Relaxed structures: amorphous SiO2/HfO2 with an oxide layer of 75% Zr and 25% V

Each slab has the added oxide between SiO2 below and HfO2 above. Learned potentials melted, quenched and relaxed it. DFT then relaxed only its middle, for up to 12 steps.

A slab (Hf24O113Si24V2Zr6), relaxed in r2SCAN:
169
Lattice="10.5 0 0 0 10.5 0 0 0 29" pbc="T T F"
O 8.124 0.929 5.01
O 9.106 3.44 5.21
O 7.974 6.078 5.154
O 7.489 8.835 5.227
O 5.513 0.102 5.323
O 0.269 1.223 5.282
Si 9.298 1.867 5.648
Si 7.098 10.354 5.671
O 2.879 0.58 5.822
O 4.642 2.486 5.915
Si 8.251 4.642 5.932
O 5.643 7.14 5.947
Si 7.268 7.373 5.907
O 6.774 4.021 6.132
O 1.047 9.253 6.087
Si 1.318 0.357 6.202
Si 4.408 0.924 6.206
O 4.247 4.987 6.169
O 2.831 7.26 6.266
Si 5.257 3.793 6.601
Si 4.265 6.544 6.589
Si 1.547 7.996 6.993
O 7.22 0.104 7.283
O 9.171 1.807 7.268
O 9.016 5.047 7.322
O 0.276 7.023 7.275
O 8.074 7.434 7.341
O 1.049 0.831 7.739
O 4.71 0.629 7.796
Si 9.333 6.546 7.895
O 5.75 8.758 8.1
O 5.366 3.629 8.214
O 4.401 6.579 8.211
Si 6.03 10.327 8.337
Si 10.263 1.562 8.42
O 2.059 8.61 8.4
O 2.837 3.448 8.773
O 0.237 3.002 8.953
Si 5.31 7.554 9.116
Si 4.345 3.603 9.463
O 9.226 6.616 9.489
O 9.528 0.75 9.627
Si 1.514 3.573 9.742
O 6.609 6.809 9.677
O 6.332 0.359 9.826
Si 1.615 8.71 9.911
O 0.06 8.925 9.954
O 1.245 5.106 10.161
O 8.095 8.958 10.221
Si 8.002 7.321 10.296
O 4.606 8.211 10.444
O 4.861 2.393 10.502
O 4.335 4.815 10.512
Si 9.402 9.891 10.483
O 2.413 9.945 10.631
O 2.045 7.455 10.806
Si 5.71 1.151 11.098
O 1.667 2.725 11.094
Si 1.506 6.057 11.441
V 3.722 9.235 11.552
O 8.066 6.859 11.816
O 4.69 0.091 11.871
O 9.583 10.137 12.081
O 0.106 6.362 12.185
O 6.755 1.476 12.271
Zr 4.397 4.269 12.491
O 2.616 5.536 12.492
Si 1.868 2.478 12.693
O 6.327 4.494 12.83
O 1.196 1.019 12.924
O 3.48 2.539 12.89
Si 9.182 6.485 12.913
O 3.218 8.586 12.987
Si 10.44 0.131 13.366
O 1.189 3.56 13.661
O 8.748 5.157 13.652
O 9.047 7.657 14.037
Si 7.343 4.545 14.097
Zr 7.314 1.244 14.215
O 9.35 0.819 14.379
O 0.575 9.56 14.419
O 4.106 4.728 14.509
O 7.683 3.107 14.625
O 6.745 9.862 14.599
Zr 2.05 5.108 14.683
O 0.85 6.775 14.719
Zr 2.489 8.629 15.039
O 6.692 5.383 15.274
O 3.283 6.887 15.403
V 10.005 7.599 15.537
O 3.949 9.717 15.661
Hf 4.99 5.952 16.006
O 5.967 1.409 16.12
O 9.011 8.98 16.285
Hf 5.821 9.796 16.251
Hf 10.242 0.19 16.356
O 1.402 1.233 16.43
O 1.947 4.3 16.427
O 1.155 8.466 16.602
O 9.423 6.592 16.686
O 5.648 7.734 16.706
O 8.984 1.527 17.024
Zr 1.683 2.759 17.633
Zr 5.495 2.685 17.664
O 4.814 5.037 17.743
O 6.956 9.43 18.111
O 7.211 3.731 18.233
O 10.447 4.132 18.178
Hf 8.753 8.149 18.234
O 10.332 9.685 18.217
O 3.566 8.425 18.274
O 3.556 2.958 18.406
Hf 8.999 2.768 18.578
Hf 1.663 8.161 18.631
Hf 5.371 7.901 18.835
O 5.852 1.311 18.902
O 7.338 6.814 18.858
O 0.459 1.804 19.046
O 10.262 7.122 19.136
O 2.122 6.253 19.227
Hf 3.62 4.881 19.699
Hf 6.871 5.093 19.791
Hf 0.273 5.278 19.783
Hf 6.964 0.048 19.87
Hf 10.387 0.157 19.944
O 8.595 1.345 19.959
O 5.073 6.336 20.006
O 8.813 4.31 20.23
O 8.701 9.242 20.173
O 1.492 9.314 20.236
O 5.311 3.831 20.262
O 1.822 4.002 20.281
O 5.508 9.196 20.315
O 3.519 5.185 21.948
O 0.018 10.427 21.946
O 3.518 10.434 21.943
O 7.018 10.434 21.945
O 0.022 5.176 21.95
O 7.018 5.186 21.95
O 0.02 2.651 22.141
O 3.519 2.659 22.144
O 7.022 2.66 22.138
O 0.019 7.901 22.131
O 3.52 7.907 22.145
O 7.018 7.907 22.143
Hf 1.769 3.772 22.433
Hf 5.27 3.776 22.429
Hf 8.773 3.774 22.432
Hf 1.768 9.021 22.424
Hf 5.268 9.024 22.43
Hf 8.77 9.023 22.426
Hf 0.018 1.183 23.531
Hf 3.518 1.186 23.529
Hf 7.019 1.19 23.527
Hf 0.019 6.438 23.53
Hf 3.518 6.436 23.534
Hf 7.018 6.439 23.535
O 1.771 5.143 23.904
O 5.267 5.145 23.902
O 8.769 5.145 23.903
O 1.767 10.391 23.897
O 5.266 10.396 23.9
O 8.768 10.393 23.898
O 1.767 2.333 23.961
O 5.271 2.336 23.953
O 8.769 2.335 23.958
O 1.764 7.585 23.956
O 5.269 7.587 23.962
O 8.773 7.588 23.954

A slab (Hf24O113Si24V2Zr6), relaxed in r2SCAN:
169
Lattice="10.5 0 0 0 10.5 0 0 0 29" pbc="T T F"
O 7.371 4.934 5.107
O 4.651 5.591 5.079
O 9.384 2.866 5.348
O 2.756 3.813 5.315
O 6.246 7.569 5.293
O 1.428 1.684 5.354
O 9.777 0.232 5.618
Si 6.162 5.963 5.596
O 4.251 1.66 5.781
Si 10.389 1.69 5.922
Si 8.045 3.649 5.935
Si 3.29 5.213 5.897
O 2.093 6.323 5.91
O 6.211 10.37 5.919
Si 2.782 2.344 6.003
O 6.855 2.518 5.958
O 8.3 8.687 6.067
Si 6.706 8.83 6.239
O 0.492 8.458 6.257
Si 5.757 1.38 6.394
Si 9.676 9.382 6.502
Si 1.117 7.121 6.948
O 6.214 5.723 7.201
O 8.59 4.231 7.375
O 3.717 4.89 7.428
O 10.267 6.33 7.434
O 10.495 1.789 7.554
O 2.528 2.356 7.621
O 6.161 8.542 7.736
O 5.701 1.542 8.007
O 9.468 9.701 8.073
O 0.676 4.146 8.239
Si 9.78 4.975 8.2
Si 5.046 5.304 8.233
O 2.06 7.514 8.219
Si 1.121 2.605 8.395
O 4.672 6.666 9.014
O 5.606 4.059 9.077
Si 5.63 7.97 9.152
Si 5.541 2.462 9.329
O 9.196 5.175 9.692
Si 9.691 9.745 9.656
Si 1.551 7.643 9.787
O 4.856 9.224 9.838
O 4.095 2.144 9.89
O 1.457 2.153 9.892
O 0.462 8.812 9.916
O 6.731 7.363 10.177
O 9.945 0.635 10.448
O 0.863 6.32 10.402
O 8.335 9.263 10.372
O 6.63 2.121 10.486
Si 2.803 1.719 10.681
O 2.763 8.007 10.763
O 2.862 0.124 10.969
Si 9.932 5.82 10.998
Si 3.735 9.261 11.009
Si 7.775 8.018 11.214
O 8.975 7.005 11.563
Si 9.755 0.734 12.061
Si 6.827 2.002 12.084
O 2.814 2.553 12.063
O 10.177 4.814 12.219
O 8.309 1.413 12.362
O 4.42 9.054 12.443
O 7.037 8.518 12.571
O 0.497 1.572 12.686
O 6.845 3.517 12.824
O 9.793 9.806 12.825
O 5.616 1.268 12.853
Si 1.875 2.178 13.304
Si 5.627 8.528 13.39
O 5.339 7.098 14.021
O 1.453 3.398 14.237
Zr 10.276 4.424 14.174
O 2.799 1.225 14.292
V 7.144 3.808 14.498
O 8.232 5.267 14.596
O 5.618 9.609 14.622
O 8.935 2.969 14.691
O 10.399 7.125 14.698
Zr 9.914 9.27 14.724
Zr 5.007 0.917 14.767
O 5.836 4.549 15.202
O 3.06 5.872 15.241
O 6.668 2.112 15.296
O 1.426 9.213 15.3
O 10.397 0.727 15.403
O 8.063 10.047 15.483
Zr 4.865 6.395 15.824
Hf 1.796 7.245 15.805
Hf 1.841 0.65 16.119
Zr 8.603 1.436 16.051
O 0.139 4.979 16.101
Zr 8.929 6.445 16.159
O 7.078 7.297 16.345
O 3.796 0.311 16.417
O 3.661 8.006 16.515
O 9.478 8.401 16.686
Hf 7.394 9.106 17.358
O 1.518 2.167 17.472
O 9.118 2.677 17.572
O 5.924 0.126 17.736
O 1.17 7.337 17.679
O 4.838 5.532 17.834
O 8.886 0.149 17.895
O 4.715 2.871 17.927
O 9.013 5.434 17.896
Hf 0.131 3.959 18.021
Hf 4.065 9.405 17.992
O 1.739 10.101 17.963
O 2.132 4.779 18.054
O 5.746 8.254 18.394
Hf 10.435 9.057 18.462
V 3.663 3.999 18.597
O 8.443 8.253 18.904
Hf 1.748 1.297 19.385
Hf 5.68 1.357 19.404
Hf 5.278 6.627 19.444
O 3.436 7.838 19.352
Hf 8.813 1.526 19.467
O 7.165 2.623 19.46
Hf 1.881 6.543 19.451
O 3.742 0.248 19.65
O 0.139 2.583 19.622
Hf 8.933 6.486 19.599
O 3.085 2.894 19.762
O 0.164 5.217 19.843
O 0.11 0.041 19.938
O 0.238 7.759 19.916
O 7.18 0.139 20.031
O 3.692 5.314 20.012
O 7.076 5.765 19.956
O 1.886 1.259 21.623
O 5.38 1.257 21.617
O 8.889 1.26 21.615
O 1.886 6.507 21.619
O 5.383 6.508 21.619
O 8.887 6.511 21.616
O 1.884 3.985 21.813
O 5.381 3.987 21.808
O 8.883 3.989 21.809
O 1.886 9.234 21.811
O 5.382 9.236 21.815
O 8.886 9.24 21.811
Hf 0.133 5.105 22.102
Hf 3.632 5.106 22.104
Hf 7.133 5.106 22.102
Hf 0.137 10.356 22.104
Hf 3.634 10.355 22.108
Hf 7.134 10.354 22.102
Hf 1.883 2.521 23.204
Hf 5.382 2.52 23.198
Hf 8.883 2.519 23.197
Hf 1.884 7.77 23.202
Hf 5.383 7.769 23.203
Hf 8.885 7.772 23.199
O 0.134 1.231 23.574
O 3.635 1.232 23.577
O 7.135 1.23 23.568
O 0.131 3.672 23.628
O 3.634 3.673 23.63
O 7.131 3.67 23.624
O 0.134 6.482 23.571
O 3.633 6.481 23.574
O 7.135 6.481 23.571
O 0.134 8.924 23.628
O 3.632 8.922 23.635
O 7.134 8.921 23.628

A slab (Hf24O113Si24V2Zr6), relaxed in r2SCAN:
169
Lattice="10.5 0 0 0 10.5 0 0 0 30" pbc="T T F"
O 0.847 8.879 5.37
O 0.932 1.259 5.586
O 0.265 6.257 5.697
O 2.784 7.264 5.713
Si 1.23 7.497 6.14
Si 0.783 10.255 6.221
O 1.045 3.868 6.291
O 5.348 8.243 6.323
O 8.918 4.305 6.359
O 4.71 5.647 6.45
Si 10.377 4.962 6.604
Si 4.135 7.156 6.569
Si 1.398 2.364 6.715
O 9.794 10.191 6.818
O 8.168 1.87 6.941
O 2.973 2.084 7.016
O 4.761 0.127 7.107
O 6.418 3.913 7.137
O 2.071 10.156 7.24
Si 7.937 3.423 7.314
O 7.31 9.97 7.322
Si 5.804 9.42 7.391
Si 8.584 0.428 7.565
Si 3.33 0.616 7.646
Si 5.347 4.935 7.766
O 1.03 7.616 7.77
O 0.608 2.029 8.096
O 3.703 7.353 8.128
O 10.328 5.417 8.166
O 4.253 4.157 8.675
O 5.888 6.121 8.788
O 8.192 3.64 8.888
Si 0.256 6.779 8.935
O 5.713 8.797 8.894
O 9.165 0.664 9.086
Si 4.938 7.411 9.185
O 3.46 0.611 9.254
Si 10.395 1.669 9.506
O 9.537 7.605 9.578
O 5.572 2.471 10.203
Si 4.308 3.511 10.155
O 1.187 6.189 10.154
O 1.008 0.866 10.363
O 10.055 3.013 10.373
Si 8.681 3.916 10.404
Si 2.594 1.117 10.508
O 2.948 2.723 10.604
O 4.499 7.296 10.729
O 8.683 5.511 10.851
Si 9.045 7.14 11.07
O 4.349 4.707 11.241
O 7.212 0.502 11.364
Si 6.563 2.011 11.443
O 7.721 3.146 11.459
O 7.999 8.294 11.548
Si 1.066 6.12 11.789
Si 4.096 6.188 11.845
O 3.106 0.478 11.879
O 10.328 7.156 12.083
O 2.563 6.49 12.315
Si 7.862 9.78 12.279
O 0.651 4.76 12.584
O 5.595 2.158 12.727
O 9.379 10.232 12.76
O 5.037 6.252 13.145
Zr 3.793 1.667 13.28
O 6.902 9.623 13.569
O 10.33 2.007 13.754
Si 10.226 0.412 13.979
O 6.781 4.349 14.075
O 2.508 2.957 14.224
O 1.288 10.458 14.227
Zr 0.64 3.722 14.27
Si 5.625 5.488 14.438
O 4.217 0.39 14.652
O 7.448 1.768 14.78
O 0.362 7.828 14.891
O 6.504 6.606 15.181
V 7.565 3.362 15.267
O 4.541 4.672 15.282
O 1.872 5.424 15.286
O 9.248 3.81 15.423
Zr 7.24 10.316 15.403
O 9.402 10.498 15.372
O 2.999 8.238 15.503
V 1.706 7.115 15.597
Hf 2.627 10.272 15.643
O 8.095 8.48 16.014
Zr 3.082 3.749 16.366
Si 7.464 7.002 16.407
O 2.752 1.623 16.607
Zr 10.035 8.763 16.648
O 0.962 3.529 16.75
O 8.757 6.084 16.683
O 6.978 3.51 16.842
O 6.257 0.055 17.044
O 0.991 10.183 17.003
O 1.13 7.357 17.206
Hf 9.439 4.319 17.574
O 6.535 7.263 17.646
Zr 1.044 1.586 17.813
O 3.967 4.021 18.033
O 9.751 2.398 18.423
O 9.683 8.383 18.571
O 4.793 1.78 18.896
O 10.38 5.436 18.916
O 4.708 8.99 18.922
Hf 5.937 3.556 18.958
O 7.974 4.407 19.042
O 8.283 0.095 19.063
Hf 6.146 0.206 19.052
Hf 0.881 7.317 19.306
O 1.908 1.282 19.454
O 5.475 5.445 19.468
O 2.691 6.633 19.51
Hf 6.024 7.394 19.505
O 7.021 2.052 19.919
O 1.635 9.018 19.942
Hf 8.949 1.789 20.282
O 7.795 6.98 20.325
O 6.756 9.203 20.341
Hf 8.735 9.004 20.352
Hf 3.457 2.03 20.47
O 2.406 3.74 20.537
Hf 3.661 5.218 20.489
Hf 9.035 5.388 20.496
Hf 3.48 8.893 20.492
O 4.936 3.514 20.909
O 9.836 0.118 21.029
O 4.417 0.158 20.963
O 9.752 3.555 21.017
O 10.221 7.115 20.973
O 4.617 7.216 21.057
O 3.508 1.87 22.631
O 8.755 1.868 22.627
O 3.503 5.362 22.633
O 8.752 5.362 22.635
O 3.506 8.861 22.634
O 8.755 8.859 22.633
O 0.781 1.865 22.828
O 6.032 1.863 22.823
O 0.778 5.364 22.836
O 6.029 5.362 22.83
O 0.78 8.861 22.831
O 6.03 8.862 22.828
Hf 4.918 0.113 23.117
Hf 10.169 0.113 23.114
Hf 4.915 3.612 23.116
Hf 10.165 3.613 23.12
Hf 4.915 7.111 23.117
Hf 10.166 7.113 23.123
Hf 2.253 1.864 24.215
Hf 7.503 1.864 24.212
Hf 2.252 5.362 24.22
Hf 7.501 5.362 24.218
Hf 2.252 8.861 24.218
Hf 7.501 8.861 24.216
O 1.106 0.114 24.641
O 3.546 0.115 24.587
O 6.355 0.115 24.641
O 8.794 0.115 24.581
O 1.103 3.611 24.647
O 3.544 3.612 24.589
O 6.353 3.612 24.641
O 8.794 3.612 24.591
O 3.543 7.112 24.588
O 6.353 7.113 24.643
O 8.793 7.113 24.593
O 1.103 7.115 24.651
